Relaxed structures: I4/mmm NbPd3(001) on Pnma CaTiO3(010)

2 cells of NbPd3(001) on 1 of CaTiO3(010), with [1-10] along [001]; the film is strained by −1.2% and −2.7% in the plane and +2.1% along its normal. The learned potential PET-MAD placed the film on the substrate, for up to three pairs of terminations. DFT then relaxed up to 6 Å on each side of the interface, with the rest of the substrate held and the rest of the film rigid, and the same atoms of each slab alone.

The interface (10 Ca, 6 Nb, 30 O, 18 Pd and 10 Ti atoms), relaxed in r2SCAN+rVV10:
74
Lattice="5.3625 0 0 0 5.4441 0 0 0 43.2" pbc="T T F"
O 3.849 1.16 6.725
O 4.197 3.883 6.722
Ti 5.262 0.09 7.08
Ti 2.783 2.813 7.08
O 1.206 1.425 7.246
O 1.479 4.148 7.248
Ca 2.592 0.178 8.749
Ca 0.092 2.899 8.75
O 3.115 2.633 8.886
O 4.931 5.353 8.886
O 1.131 1.59 10.462
O 1.552 4.312 10.463
Ti 2.668 2.653 10.801
Ti 0.013 5.375 10.803
O 3.813 1.172 11.105
O 4.233 3.894 11.105
O 0.408 0.099 12.672
Ca 5.319 2.497 12.672
O 2.273 2.821 12.672
Ca 2.725 5.219 12.672
O 3.803 1.143 14.273
O 4.24 3.865 14.273
Ti 0 0 14.577
Ti 2.681 2.722 14.577
O 1.122 1.579 14.881
O 1.559 4.302 14.881
Ca 2.637 0.225 16.482
O 3.089 2.623 16.482
Ca 0.044 2.947 16.482
O 4.954 5.345 16.482
O 1.122 1.579 18.083
O 1.559 4.302 18.083
Ti 0 0 18.387
Ti 2.681 2.722 18.387
O 3.803 1.143 18.691
O 4.24 3.865 18.691
O 0.395 0.087 20.31
Ca 5.31 2.51 20.26
O 2.285 2.81 20.31
Ca 2.733 5.232 20.26
O 3.869 1.204 21.979
O 4.173 3.926 21.979
Ti 2.645 2.719 22.185
Ti 0.035 5.441 22.185
O 1.189 1.503 22.47
O 1.49 4.225 22.471
Ca 2.747 0.131 23.833
Ca 5.294 2.852 23.833
O 2.947 2.646 24.238
O 5.094 5.37 24.237
Nb 2.765 2.695 26.248
Nb 5.276 5.417 26.248
Pd 0.092 2.685 26.554
Pd 2.585 5.407 26.554
Pd 1.34 1.33 28.529
Pd 4.019 1.331 28.457
Pd 1.337 4.052 28.529
Pd 4.02 4.053 28.457
Pd 2.687 2.693 30.512
Nb 5.349 2.692 30.482
Nb 2.691 5.414 30.482
Pd 5.352 5.415 30.512
Pd 1.338 1.331 32.53
Pd 4.02 1.331 32.53
Pd 1.339 4.053 32.53
Pd 4.019 4.053 32.53
Nb 2.681 2.694 34.579
Pd 5.359 2.694 34.571
Nb -0.001 5.416 34.579
Pd 2.678 5.416 34.571
Pd 1.34 1.333 36.481
Pd 4.021 1.333 36.482
Pd 1.339 4.055 36.482
Pd 4.021 4.056 36.481

The strained slab of I4/mmm NbPd3(001) alone (6 Nb and 18 Pd atoms), relaxed in r2SCAN+rVV10:
24
Lattice="5.3625 0 0 0 5.4441 0 0 0 24" pbc="T T F"
Nb 2.674 2.695 7.006
Pd 5.352 2.697 6.956
Pd 2.671 5.419 6.956
Nb 5.355 5.417 7.006
Pd 1.332 1.335 8.994
Pd 4.013 1.335 8.994
Pd 1.332 4.057 8.994
Pd 4.013 4.057 8.994
Pd 2.672 2.696 11.045
Pd 5.354 5.418 11.045
Nb 5.354 2.696 11.055
Nb 2.673 5.418 11.055
Pd 1.332 1.334 13.069
Pd 4.013 1.334 13.069
Pd 1.332 4.056 13.069
Pd 4.013 4.056 13.069
Nb 2.674 2.697 15.119
Pd 5.353 2.697 15.111
Pd 2.671 5.419 15.111
Nb 5.356 5.419 15.119
Pd 1.333 1.337 17.021
Pd 4.014 1.336 17.022
Pd 1.333 4.058 17.022
Pd 4.015 4.059 17.021

The interface (10 Ca, 6 Nb, 30 O, 18 Pd and 10 Ti atoms), relaxed in r2SCAN+rVV10:
74
Lattice="5.3625 0 0 0 5.4441 0 0 0 43.2" pbc="T T F"
O 3.027 2.587 6.774
O 5.021 5.307 6.774
Ca 2.774 0.259 6.984
Ca 5.277 2.984 6.984
O 1.096 1.595 8.39
O 1.587 4.319 8.39
Ti 0.003 0.055 8.626
Ti 2.682 2.776 8.625
O 3.775 1.091 8.939
O 4.27 3.814 8.938
O 0.396 0.098 10.585
Ca 5.337 2.506 10.611
O 2.286 2.821 10.586
Ca 2.708 5.226 10.611
O 3.803 1.143 12.168
O 4.24 3.865 12.168
Ti 0 0 12.472
Ti 2.681 2.722 12.472
O 1.122 1.579 12.777
O 1.559 4.302 12.777
Ca 2.637 0.225 14.377
O 3.089 2.623 14.377
Ca 0.044 2.947 14.377
O 4.954 5.345 14.377
O 1.122 1.579 15.978
O 1.559 4.302 15.978
Ti 0 0 16.282
Ti 2.681 2.722 16.282
O 3.803 1.143 16.587
O 4.24 3.865 16.587
O 0.408 0.099 18.187
Ca 5.319 2.497 18.187
O 2.273 2.821 18.187
Ca 2.725 5.219 18.187
O 3.807 1.132 19.774
O 4.236 3.854 19.774
Ti 5.351 0.028 20.085
Ti 2.691 2.751 20.085
O 1.126 1.56 20.404
O 1.554 4.282 20.404
Ca 2.624 0.267 21.959
O 3.155 2.583 21.995
Ca 0.054 2.988 21.959
O 4.886 5.305 21.995
O 1.103 1.538 23.471
O 1.574 4.26 23.471
Ti 0.032 0.11 23.85
Ti 2.646 2.832 23.85
O 3.57 0.87 24.228
O 4.468 3.593 24.23
Nb 2.972 0.575 26.123
Nb 5.059 3.3 26.129
Pd 0.307 0.444 26.402
Pd 2.361 3.16 26.403
Pd 4.03 1.817 28.305
Pd 3.995 4.54 28.305
Pd 1.336 1.802 28.492
Pd 1.326 4.524 28.49
Nb 5.345 0.449 30.391
Pd 2.701 0.463 30.407
Nb 2.678 3.171 30.39
Pd 5.321 3.186 30.407
Pd 1.33 1.821 32.434
Pd 4.011 1.821 32.434
Pd 1.33 4.543 32.434
Pd 4.011 4.543 32.434
Nb 2.672 0.462 34.483
Pd 5.35 0.462 34.475
Pd 2.669 3.184 34.475
Nb 5.353 3.184 34.483
Pd 1.331 1.823 36.386
Pd 4.012 1.823 36.386
Pd 1.331 4.545 36.386
Pd 4.012 4.545 36.386

The interface (10 Ca, 6 Nb, 30 O, 18 Pd and 10 Ti atoms), relaxed in r2SCAN+rVV10:
74
Lattice="5.3625 0 0 0 5.4441 0 0 0 43.2" pbc="T T F"
O 3.027 2.587 6.859
O 5.021 5.307 6.858
Ca 2.774 0.259 7.068
Ca 5.277 2.984 7.069
O 1.096 1.595 8.475
O 1.587 4.319 8.475
Ti 0.003 0.055 8.71
Ti 2.682 2.776 8.71
O 3.775 1.091 9.023
O 4.27 3.814 9.022
O 0.396 0.098 10.67
Ca 5.337 2.506 10.695
O 2.286 2.821 10.67
Ca 2.708 5.226 10.696
O 3.803 1.143 12.253
O 4.24 3.865 12.253
Ti 0 0 12.557
Ti 2.681 2.722 12.557
O 1.122 1.579 12.861
O 1.559 4.302 12.861
Ca 2.637 0.225 14.462
O 3.089 2.623 14.462
Ca 0.044 2.947 14.462
O 4.954 5.345 14.462
O 1.122 1.579 16.063
O 1.559 4.302 16.063
Ti 0 0 16.367
Ti 2.681 2.722 16.367
O 3.803 1.143 16.671
O 4.24 3.865 16.671
O 0.408 0.099 18.272
Ca 5.319 2.497 18.272
O 2.273 2.821 18.272
Ca 2.725 5.219 18.272
O 3.797 1.151 19.87
O 4.242 3.873 19.87
Ti 2.669 2.677 20.157
Ti 0.017 5.4 20.159
O 1.111 1.597 20.472
O 1.565 4.318 20.473
Ca 2.633 0.188 22.136
O 3.053 2.634 22.071
Ca 0.045 2.91 22.136
O 4.987 5.356 22.071
O 1.177 1.484 23.733
O 1.501 4.207 23.732
Ti 5.317 0.056 23.937
Ti 2.721 2.777 23.937
O 3.797 1.121 24.113
O 4.241 3.845 24.112
Pd 1.312 1.421 26.192
Pd 1.36 4.143 26.192
Pd 3.988 1.353 26.263
Pd 4.047 4.075 26.263
Pd 0.003 0.027 28.184
Nb 2.665 0.027 28.169
Nb 0.007 2.749 28.169
Pd 2.668 2.748 28.184
Pd 1.335 1.388 30.235
Pd 4.017 1.388 30.23
Pd 1.336 4.111 30.235
Pd 4.017 4.11 30.23
Nb 5.357 0.027 32.232
Nb 2.676 2.749 32.232
Pd 2.677 0.028 32.278
Pd 5.358 2.75 32.278
Pd 1.336 1.388 34.312
Pd 4.018 1.389 34.31
Pd 1.337 4.111 34.31
Pd 4.017 4.11 34.312
Nb 2.68 0.028 36.295
Pd 5.355 0.031 36.322
Pd 2.674 2.753 36.322
Nb 5.362 2.75 36.295

The strained slab of I4/mmm NbPd3(001) alone (6 Nb and 18 Pd atoms), relaxed in r2SCAN+rVV10:
24
Lattice="5.3625 0 0 0 5.4441 0 0 0 24" pbc="T T F"
Pd 1.332 1.374 6.971
Pd 4.014 1.374 6.971
Pd 1.332 4.096 6.971
Pd 4.014 4.096 6.971
Nb 2.673 0.012 8.882
Pd 5.354 0.013 8.871
Pd 2.673 2.735 8.871
Nb 5.354 2.734 8.882
Pd 1.332 1.373 10.936
Pd 4.013 1.373 10.936
Pd 1.332 4.095 10.936
Pd 4.013 4.095 10.936
Nb 5.353 0.011 12.932
Nb 2.672 2.733 12.932
Pd 2.673 0.013 12.977
Pd 5.354 2.735 12.977
Pd 1.332 1.373 15.011
Pd 4.014 1.373 15.01
Pd 1.333 4.095 15.01
Pd 4.014 4.095 15.011
Nb 2.677 0.013 16.995
Pd 5.352 0.015 17.022
Pd 2.671 2.737 17.022
Nb 5.358 2.735 16.995
